Relaxed structures from a DFT study of acetic acid adsorbed on diamond(100)-(2×1), with one H on each dimer atom

They can include metastable forms and reference structures, such as a clean host or a free molecule. Learned potentials proposed many of the starting structures, and made any amorphous part.

A slab (C130H36O2), relaxed in r2SCAN+rVV10 with the first 64 atoms held:
168
Lattice="10.0616 0 0 0 10.0616 0 0 0 29" pbc="T T F"
H 0 0.053 5.001
H 2.515 0.054 5
H 5.031 0.055 5
H 7.546 0.054 5
H 0 2.539 5.028
H 2.516 2.54 5.028
H 5.031 2.541 5.029
H 7.546 2.54 5.028
H 0 5.085 5
H 2.516 5.085 5
H 5.031 5.085 5.001
H 7.546 5.085 5
H 0 7.57 5.028
H 2.517 7.57 5.029
H 5.031 7.57 5.028
H 7.545 7.57 5.029
C 0 0.473 6.012
C 2.515 0.473 6.011
C 5.031 0.474 6.012
C 7.546 0.473 6.011
C 0 2.096 6.029
C 2.515 2.097 6.029
C 5.031 2.097 6.03
C 7.546 2.097 6.029
C 0 5.504 6.012
C 2.515 5.504 6.012
C 5.031 5.504 6.012
C 7.546 5.504 6.012
C 0 7.127 6.03
C 2.516 7.127 6.03
C 5.031 7.127 6.029
C 7.546 7.127 6.03
C 1.258 0.11 6.818
C 3.773 0.11 6.818
C 6.288 0.11 6.818
C 8.804 0.11 6.818
C 1.258 2.446 6.843
C 3.773 2.446 6.844
C 6.289 2.446 6.844
C 8.804 2.446 6.843
C 1.258 5.141 6.818
C 3.773 5.141 6.819
C 6.288 5.141 6.819
C 8.804 5.141 6.818
C 1.258 7.477 6.843
C 3.774 7.477 6.843
C 6.288 7.477 6.843
C 8.804 7.477 6.843
C 1.258 3.808 7.638
C 3.773 3.808 7.638
C 6.289 3.808 7.638
C 8.804 3.808 7.638
C 1.258 8.839 7.638
C 3.773 8.839 7.638
C 6.288 8.839 7.638
C 8.804 8.839 7.638
C 1.258 1.258 7.823
C 3.773 1.258 7.823
C 6.288 1.258 7.823
C 8.804 1.258 7.823
C 1.258 6.289 7.823
C 3.773 6.289 7.824
C 6.288 6.289 7.824
C 8.804 6.289 7.823
C 0 3.808 8.563
C 2.515 3.808 8.563
C 5.031 3.808 8.563
C 7.546 3.808 8.563
C 0 8.84 8.563
C 2.515 8.84 8.563
C 5.031 8.84 8.563
C 7.546 8.84 8.563
C 0 1.261 8.675
C 2.515 1.261 8.675
C 5.031 1.261 8.675
C 7.546 1.261 8.675
C 0 6.292 8.675
C 2.515 6.292 8.675
C 5.031 6.292 8.675
C 7.546 6.292 8.675
C 0 2.556 9.457
C 2.515 2.556 9.457
C 5.031 2.556 9.457
C 7.546 2.556 9.457
C 0 7.587 9.456
C 2.515 7.587 9.456
C 5.031 7.587 9.456
C 7.546 7.587 9.456
C 0 0.009 9.569
C 2.515 0.008 9.569
C 5.031 0.008 9.569
C 7.546 0.008 9.569
C 0 5.039 9.568
C 2.515 5.039 9.568
C 5.031 5.039 9.568
C 7.546 5.039 9.568
C 1.258 2.558 10.309
C 3.773 2.558 10.309
C 6.288 2.558 10.309
C 8.804 2.558 10.309
C 1.258 7.589 10.308
C 3.773 7.589 10.307
C 6.289 7.589 10.307
C 8.804 7.589 10.308
C 1.258 0.009 10.495
C 3.773 0.009 10.495
C 6.288 0.009 10.495
C 8.804 0.009 10.495
C 1.258 5.039 10.494
C 3.773 5.039 10.493
C 6.289 5.039 10.493
C 8.804 5.039 10.494
C 1.258 1.371 11.29
C 3.773 1.372 11.29
C 6.288 1.371 11.29
C 8.804 1.371 11.29
C 1.259 3.707 11.314
C 3.773 3.707 11.314
C 6.288 3.707 11.314
C 8.804 3.707 11.314
C 1.258 6.401 11.287
C 3.773 6.401 11.286
C 6.289 6.401 11.286
C 8.804 6.401 11.289
C 1.258 8.738 11.313
C 3.773 8.737 11.313
C 6.288 8.737 11.314
C 8.804 8.738 11.313
C 0 1.722 12.103
C 2.516 1.723 12.104
C 5.031 1.722 12.104
C 7.546 1.722 12.103
C 0 3.345 12.12
C 2.516 3.346 12.123
C 5.03 3.346 12.122
C 7.546 3.345 12.12
C 2.515 6.75 12.101
C 5.031 6.75 12.098
C 0.001 6.751 12.102
C 7.546 6.751 12.101
C 0 8.375 12.119
C 2.515 8.374 12.119
C 5.031 8.373 12.121
C 7.546 8.374 12.119
H 0 1.282 13.106
H 2.516 1.283 13.107
H 5.03 1.282 13.107
H 7.546 1.282 13.106
H 0.002 3.763 13.132
H 2.521 3.766 13.133
H 5.024 3.765 13.133
H 7.545 3.764 13.131
H 0.001 6.307 13.103
H 2.517 6.289 13.095
H 5.032 6.292 13.09
H 7.546 6.305 13.102
H 0 8.796 13.13
H 2.518 8.803 13.127
H 5.027 8.791 13.133
H 7.546 8.796 13.131
H 6.139 7.217 15.159
H 2.672 7.345 15.16
O 3.685 5.309 15.286
C 4.228 6.361 15.515
O 3.575 7.544 15.451
H 6.169 5.588 15.895
C 5.665 6.55 15.883
H 5.738 7.028 16.86

A slab (C130H36O2), relaxed in r2SCAN+rVV10 with the first 64 atoms held:
168
Lattice="10.0616 0 0 0 10.0616 0 0 0 29" pbc="T T F"
H 0 0.053 5.001
H 2.515 0.054 5
H 5.031 0.055 5
H 7.546 0.054 5
H 0 2.539 5.028
H 2.516 2.54 5.028
H 5.031 2.541 5.029
H 7.546 2.54 5.028
H 0 5.085 5
H 2.516 5.085 5
H 5.031 5.085 5.001
H 7.546 5.085 5
H 0 7.57 5.028
H 2.517 7.57 5.029
H 5.031 7.57 5.028
H 7.545 7.57 5.029
C 0 0.473 6.012
C 2.515 0.473 6.011
C 5.031 0.474 6.012
C 7.546 0.473 6.011
C 0 2.096 6.029
C 2.515 2.097 6.029
C 5.031 2.097 6.03
C 7.546 2.097 6.029
C 0 5.504 6.012
C 2.515 5.504 6.012
C 5.031 5.504 6.012
C 7.546 5.504 6.012
C 0 7.127 6.03
C 2.516 7.127 6.03
C 5.031 7.127 6.029
C 7.546 7.127 6.03
C 1.258 0.11 6.818
C 3.773 0.11 6.818
C 6.288 0.11 6.818
C 8.804 0.11 6.818
C 1.258 2.446 6.843
C 3.773 2.446 6.844
C 6.289 2.446 6.844
C 8.804 2.446 6.843
C 1.258 5.141 6.818
C 3.773 5.141 6.819
C 6.288 5.141 6.819
C 8.804 5.141 6.818
C 1.258 7.477 6.843
C 3.774 7.477 6.843
C 6.288 7.477 6.843
C 8.804 7.477 6.843
C 1.258 3.808 7.638
C 3.773 3.808 7.638
C 6.289 3.808 7.638
C 8.804 3.808 7.638
C 1.258 8.839 7.638
C 3.773 8.839 7.638
C 6.288 8.839 7.638
C 8.804 8.839 7.638
C 1.258 1.258 7.823
C 3.773 1.258 7.823
C 6.288 1.258 7.823
C 8.804 1.258 7.823
C 1.258 6.289 7.823
C 3.773 6.289 7.824
C 6.288 6.289 7.824
C 8.804 6.289 7.823
C 0 3.809 8.563
C 2.516 3.809 8.563
C 5.031 3.808 8.564
C 7.546 3.809 8.563
C 0 8.839 8.563
C 2.515 8.839 8.563
C 5.031 8.839 8.564
C 7.546 8.839 8.563
C 0 1.261 8.674
C 2.515 1.261 8.675
C 5.031 1.261 8.675
C 7.546 1.261 8.675
C 0 6.292 8.675
C 2.515 6.292 8.675
C 5.031 6.292 8.676
C 7.546 6.292 8.675
C 0 2.556 9.456
C 2.516 2.556 9.456
C 5.031 2.555 9.457
C 7.546 2.556 9.456
C 0 7.586 9.457
C 2.515 7.587 9.457
C 5.031 7.587 9.457
C 7.546 7.586 9.457
C 0 0.008 9.568
C 2.516 0.008 9.568
C 5.031 0.008 9.569
C 7.546 0.008 9.568
C 0 5.039 9.569
C 2.515 5.039 9.569
C 5.031 5.039 9.569
C 7.546 5.039 9.569
C 1.258 2.558 10.307
C 3.773 2.558 10.309
C 6.289 2.558 10.309
C 8.803 2.558 10.307
C 1.258 7.589 10.308
C 3.773 7.589 10.308
C 6.289 7.589 10.309
C 8.804 7.589 10.308
C 1.258 0.009 10.493
C 3.773 0.009 10.494
C 6.289 0.009 10.495
C 8.804 0.009 10.493
C 1.258 5.04 10.494
C 3.773 5.04 10.495
C 6.289 5.04 10.495
C 8.804 5.04 10.494
C 1.258 1.371 11.287
C 3.773 1.371 11.289
C 6.289 1.371 11.29
C 8.803 1.371 11.286
C 1.258 3.706 11.313
C 3.773 3.706 11.314
C 6.289 3.706 11.314
C 8.803 3.706 11.313
C 1.258 6.402 11.29
C 3.774 6.402 11.29
C 6.289 6.402 11.29
C 8.803 6.402 11.289
C 1.258 8.739 11.313
C 3.774 8.738 11.313
C 6.289 8.738 11.314
C 8.803 8.738 11.312
C -0.001 1.72 12.098
C 2.515 1.72 12.103
C 5.031 1.72 12.103
C 7.547 1.72 12.104
C 0 3.342 12.118
C 2.515 3.343 12.119
C 5.031 3.343 12.12
C 7.547 3.343 12.12
C 0 6.753 12.102
C 2.515 6.753 12.103
C 5.031 6.753 12.103
C 7.546 6.754 12.103
C -0.001 8.377 12.118
C 2.516 8.376 12.119
C 5.031 8.376 12.12
C 7.547 8.377 12.122
H 2.516 1.272 13.103
H 5.031 1.279 13.105
H 7.552 1.277 13.105
H 10.052 1.271 13.093
H 2.516 3.766 13.13
H 5.032 3.763 13.131
H 7.547 3.763 13.131
H 10.06 3.763 13.13
H 2.516 6.31 13.105
H 5.032 6.312 13.105
H 7.547 6.313 13.106
H 10.06 6.311 13.105
H 2.521 8.803 13.127
H 5.031 8.796 13.131
H 7.553 8.797 13.132
H 10.047 8.801 13.126
H 1.23 2.303 15.09
H 1.101 8.908 15.236
O 1.361 9.82 15.433
O 9.19 10.037 15.364
C 0.215 0.476 15.511
H 9.633 2.488 15.73
C 0.493 1.918 15.796
H 0.92 2.013 16.796

A slab (C130H36O2), relaxed in r2SCAN+rVV10 with the first 64 atoms held:
168
Lattice="10.0616 0 0 0 10.0616 0 0 0 29" pbc="T T F"
H 0 0.053 5.001
H 2.515 0.054 5
H 5.031 0.055 5
H 7.546 0.054 5
H 0 2.539 5.028
H 2.516 2.54 5.028
H 5.031 2.541 5.029
H 7.546 2.54 5.028
H 0 5.085 5
H 2.516 5.085 5
H 5.031 5.085 5.001
H 7.546 5.085 5
H 0 7.57 5.028
H 2.517 7.57 5.029
H 5.031 7.57 5.028
H 7.545 7.57 5.029
C 0 0.473 6.012
C 2.515 0.473 6.011
C 5.031 0.474 6.012
C 7.546 0.473 6.011
C 0 2.096 6.029
C 2.515 2.097 6.029
C 5.031 2.097 6.03
C 7.546 2.097 6.029
C 0 5.504 6.012
C 2.515 5.504 6.012
C 5.031 5.504 6.012
C 7.546 5.504 6.012
C 0 7.127 6.03
C 2.516 7.127 6.03
C 5.031 7.127 6.029
C 7.546 7.127 6.03
C 1.258 0.11 6.818
C 3.773 0.11 6.818
C 6.288 0.11 6.818
C 8.804 0.11 6.818
C 1.258 2.446 6.843
C 3.773 2.446 6.844
C 6.289 2.446 6.844
C 8.804 2.446 6.843
C 1.258 5.141 6.818
C 3.773 5.141 6.819
C 6.288 5.141 6.819
C 8.804 5.141 6.818
C 1.258 7.477 6.843
C 3.774 7.477 6.843
C 6.288 7.477 6.843
C 8.804 7.477 6.843
C 1.258 3.808 7.638
C 3.773 3.808 7.638
C 6.289 3.808 7.638
C 8.804 3.808 7.638
C 1.258 8.839 7.638
C 3.773 8.839 7.638
C 6.288 8.839 7.638
C 8.804 8.839 7.638
C 1.258 1.258 7.823
C 3.773 1.258 7.823
C 6.288 1.258 7.823
C 8.804 1.258 7.823
C 1.258 6.289 7.823
C 3.773 6.289 7.824
C 6.288 6.289 7.824
C 8.804 6.289 7.823
C 0 3.808 8.563
C 2.515 3.808 8.563
C 5.031 3.808 8.563
C 7.546 3.808 8.563
C 0 8.84 8.563
C 2.516 8.84 8.563
C 5.031 8.84 8.563
C 7.546 8.84 8.563
C 0 1.261 8.675
C 2.515 1.261 8.675
C 5.031 1.261 8.675
C 7.546 1.261 8.675
C 0 6.292 8.675
C 2.515 6.292 8.675
C 5.031 6.292 8.675
C 7.546 6.292 8.675
C 0 2.556 9.457
C 2.515 2.556 9.457
C 5.031 2.556 9.457
C 7.546 2.555 9.457
C 0 7.587 9.456
C 2.515 7.587 9.456
C 5.031 7.587 9.457
C 7.546 7.587 9.456
C 0 0.008 9.569
C 2.515 0.008 9.569
C 5.031 0.009 9.569
C 7.546 0.008 9.569
C 0 5.039 9.568
C 2.515 5.039 9.568
C 5.031 5.039 9.569
C 7.546 5.039 9.568
C 1.258 2.558 10.309
C 3.773 2.558 10.309
C 6.289 2.558 10.309
C 8.804 2.558 10.308
C 1.258 7.589 10.307
C 3.773 7.589 10.308
C 6.288 7.589 10.308
C 8.804 7.589 10.307
C 1.258 0.009 10.495
C 3.773 0.009 10.495
C 6.289 0.009 10.495
C 8.804 0.009 10.495
C 1.258 5.039 10.493
C 3.773 5.039 10.494
C 6.289 5.039 10.494
C 8.804 5.039 10.493
C 1.257 1.371 11.29
C 3.773 1.371 11.29
C 6.289 1.372 11.29
C 8.804 1.372 11.29
C 1.257 3.707 11.314
C 3.773 3.707 11.314
C 6.289 3.707 11.314
C 8.804 3.707 11.313
C 1.258 6.401 11.286
C 3.773 6.401 11.289
C 6.288 6.401 11.287
C 8.804 6.401 11.286
C 1.257 8.737 11.313
C 3.773 8.738 11.313
C 6.289 8.738 11.313
C 8.804 8.737 11.313
C 0 1.722 12.104
C 2.515 1.722 12.103
C 5.031 1.722 12.103
C 7.546 1.723 12.104
C -0.001 3.346 12.122
C 2.515 3.345 12.119
C 5.031 3.345 12.12
C 7.547 3.346 12.123
C 7.546 6.749 12.101
C 0 6.75 12.097
C 2.515 6.751 12.101
C 5.031 6.751 12.102
C 0 8.373 12.12
C 2.515 8.374 12.119
C 5.031 8.374 12.119
C 7.546 8.374 12.119
H 2.515 1.282 13.106
H 5.031 1.282 13.106
H 7.547 1.283 13.106
H 10.061 1.282 13.106
H 2.515 3.764 13.131
H 5.033 3.763 13.131
H 7.552 3.766 13.133
H 10.054 3.764 13.133
H 0.002 6.293 13.09
H 2.515 6.305 13.102
H 5.032 6.307 13.103
H 7.547 6.289 13.094
H 2.515 8.796 13.131
H 5.031 8.796 13.13
H 7.549 8.803 13.127
H 10.059 8.79 13.133
H 1.123 7.131 15.229
H 7.739 7.35 15.166
O 8.653 5.263 15.271
O 8.655 7.502 15.446
C 9.248 6.287 15.501
H 1.109 5.432 15.79
C 0.63 6.403 15.875
H 0.712 6.769 16.9

A slab (C130H36O2), relaxed in r2SCAN+rVV10 with the first 64 atoms held:
168
Lattice="10.0616 0 0 0 10.0616 0 0 0 29" pbc="T T F"
H 0 0.053 5.001
H 2.515 0.054 5
H 5.031 0.055 5
H 7.546 0.054 5
H 0 2.539 5.028
H 2.516 2.54 5.028
H 5.031 2.541 5.029
H 7.546 2.54 5.028
H 0 5.085 5
H 2.516 5.085 5
H 5.031 5.085 5.001
H 7.546 5.085 5
H 0 7.57 5.028
H 2.517 7.57 5.029
H 5.031 7.57 5.028
H 7.545 7.57 5.029
C 0 0.473 6.012
C 2.515 0.473 6.011
C 5.031 0.474 6.012
C 7.546 0.473 6.011
C 0 2.096 6.029
C 2.515 2.097 6.029
C 5.031 2.097 6.03
C 7.546 2.097 6.029
C 0 5.504 6.012
C 2.515 5.504 6.012
C 5.031 5.504 6.012
C 7.546 5.504 6.012
C 0 7.127 6.03
C 2.516 7.127 6.03
C 5.031 7.127 6.029
C 7.546 7.127 6.03
C 1.258 0.11 6.818
C 3.773 0.11 6.818
C 6.288 0.11 6.818
C 8.804 0.11 6.818
C 1.258 2.446 6.843
C 3.773 2.446 6.844
C 6.289 2.446 6.844
C 8.804 2.446 6.843
C 1.258 5.141 6.818
C 3.773 5.141 6.819
C 6.288 5.141 6.819
C 8.804 5.141 6.818
C 1.258 7.477 6.843
C 3.774 7.477 6.843
C 6.288 7.477 6.843
C 8.804 7.477 6.843
C 1.258 3.808 7.638
C 3.773 3.808 7.638
C 6.289 3.808 7.638
C 8.804 3.808 7.638
C 1.258 8.839 7.638
C 3.773 8.839 7.638
C 6.288 8.839 7.638
C 8.804 8.839 7.638
C 1.258 1.258 7.823
C 3.773 1.258 7.823
C 6.288 1.258 7.823
C 8.804 1.258 7.823
C 1.258 6.289 7.823
C 3.773 6.289 7.824
C 6.288 6.289 7.824
C 8.804 6.289 7.823
C 0 3.808 8.563
C 2.515 3.809 8.563
C 5.031 3.809 8.563
C 7.547 3.809 8.563
C 0 8.839 8.563
C 2.515 8.839 8.563
C 5.031 8.839 8.563
C 7.546 8.839 8.563
C 0 1.261 8.675
C 2.515 1.261 8.675
C 5.031 1.261 8.675
C 7.546 1.261 8.675
C 0 6.292 8.675
C 2.515 6.292 8.675
C 5.031 6.292 8.675
C 7.546 6.292 8.675
C 0 2.555 9.457
C 2.515 2.556 9.456
C 5.031 2.556 9.456
C 7.547 2.556 9.456
C 0 7.587 9.457
C 2.515 7.587 9.457
C 5.031 7.587 9.457
C 7.546 7.586 9.457
C 0 0.008 9.569
C 2.515 0.008 9.568
C 5.031 0.008 9.568
C 7.546 0.008 9.568
C 0 5.039 9.569
C 2.515 5.039 9.569
C 5.031 5.039 9.569
C 7.546 5.039 9.569
C 1.258 2.558 10.309
C 3.773 2.558 10.307
C 6.289 2.558 10.307
C 8.804 2.558 10.309
C 1.258 7.589 10.309
C 3.773 7.589 10.308
C 6.289 7.589 10.308
C 8.804 7.589 10.309
C 1.258 0.009 10.494
C 3.773 0.009 10.493
C 6.289 0.009 10.493
C 8.804 0.009 10.494
C 1.258 5.04 10.495
C 3.773 5.04 10.494
C 6.289 5.04 10.495
C 8.804 5.04 10.495
C 1.258 1.371 11.29
C 3.773 1.371 11.287
C 6.29 1.371 11.287
C 8.803 1.371 11.29
C 1.258 3.707 11.314
C 3.773 3.707 11.313
C 6.289 3.706 11.313
C 8.804 3.706 11.314
C 1.257 6.402 11.29
C 3.773 6.402 11.29
C 6.289 6.402 11.289
C 8.804 6.402 11.29
C 1.257 8.738 11.313
C 3.773 8.739 11.313
C 6.29 8.738 11.312
C 8.803 8.738 11.314
C 0 1.72 12.103
C 2.516 1.72 12.103
C 5.031 1.72 12.097
C 7.545 1.719 12.104
C 0 3.343 12.12
C 2.516 3.343 12.12
C 5.031 3.343 12.118
C 7.546 3.343 12.12
C 0 6.753 12.103
C 2.515 6.753 12.103
C 5.031 6.753 12.102
C 7.546 6.754 12.103
C 0 8.376 12.12
C 2.515 8.376 12.119
C 5.032 8.376 12.117
C 7.546 8.377 12.122
H 2.518 1.277 13.105
H 5.032 1.269 13.092
H 7.542 1.274 13.104
H 10.061 1.279 13.105
H 0 3.763 13.131
H 2.515 3.764 13.131
H 5.032 3.764 13.129
H 7.546 3.765 13.131
H -0.001 6.312 13.105
H 2.515 6.31 13.105
H 5.033 6.312 13.105
H 7.546 6.314 13.106
H 2.513 8.801 13.129
H 5.045 8.799 13.126
H 7.54 8.796 13.132
H 10.06 8.795 13.131
H 4.297 2.389 15.27
H 4.118 9.025 15.304
O 6.223 9.892 15.29
C 5.22 0.47 15.486
H 6.079 2.41 15.45
O 3.989 9.968 15.487
C 5.154 1.938 15.768
H 5.028 2.082 16.844
